Relaxed crystal structures

Mn2GaAl (P4/mmm), relaxed in r2SCAN:
{"group": "P4/mmm", "cell": {"a": 2.78, "c": 7.252}, "sites": [["Mn", "2h", 0.5, 0.5, 0.2507], ["Al", "1a", 0, 0, 0], ["Ga", "1b", 0, 0, 0.5]]}

Mn4InAl3 (P4/mmm), relaxed in r2SCAN:
{"group": "P4/mmm", "cell": {"a": 2.848, "c": 14.747}, "sites": [["In", "1a", 0, 0, 0], ["Mn", "2h", 0.5, 0.5, 0.1439], ["Al", "2g", 0, 0, 0.263], ["Mn", "2h", 0.5, 0.5, 0.3813], ["Al", "1b", 0, 0, 0.5]]}

Mn5Ga3Al2 (P4/mmm), relaxed in r2SCAN:
{"group": "P4/mmm", "cell": {"a": 2.787, "c": 18.051}, "sites": [["Mn", "1a", 0, 0, 0], ["Al", "2h", 0.5, 0.5, 0.0993], ["Mn", "2g", 0, 0, 0.1994], ["Ga", "2h", 0.5, 0.5, 0.2989], ["Mn", "2g", 0, 0, 0.3994], ["Ga", "1d", 0.5, 0.5, 0.5]]}

Mn4InAl3 (Pmmm), relaxed in r2SCAN:
{"group": "Pmmm", "cell": {"a": 11.589, "b": 2.85, "c": 3.638}, "sites": [["In", "1a", 0, 0, 0], ["Mn", "2l", 0.143, 0.5, 0.5], ["Al", "2i", 0.2615, 0, 0], ["Mn", "2l", 0.3802, 0.5, 0.5], ["Al", "1b", 0.5, 0, 0]]}

Mn5Ga4Al (P4/mmm), relaxed in r2SCAN:
{"group": "P4/mmm", "cell": {"a": 2.781, "c": 18.197}, "sites": [["Al", "1a", 0, 0, 0], ["Mn", "2h", 0.5, 0.5, 0.1], ["Ga", "2g", 0, 0, 0.1995], ["Mn", "2h", 0.5, 0.5, 0.2995], ["Ga", "2g", 0, 0, 0.3995], ["Mn", "1d", 0.5, 0.5, 0.5]]}
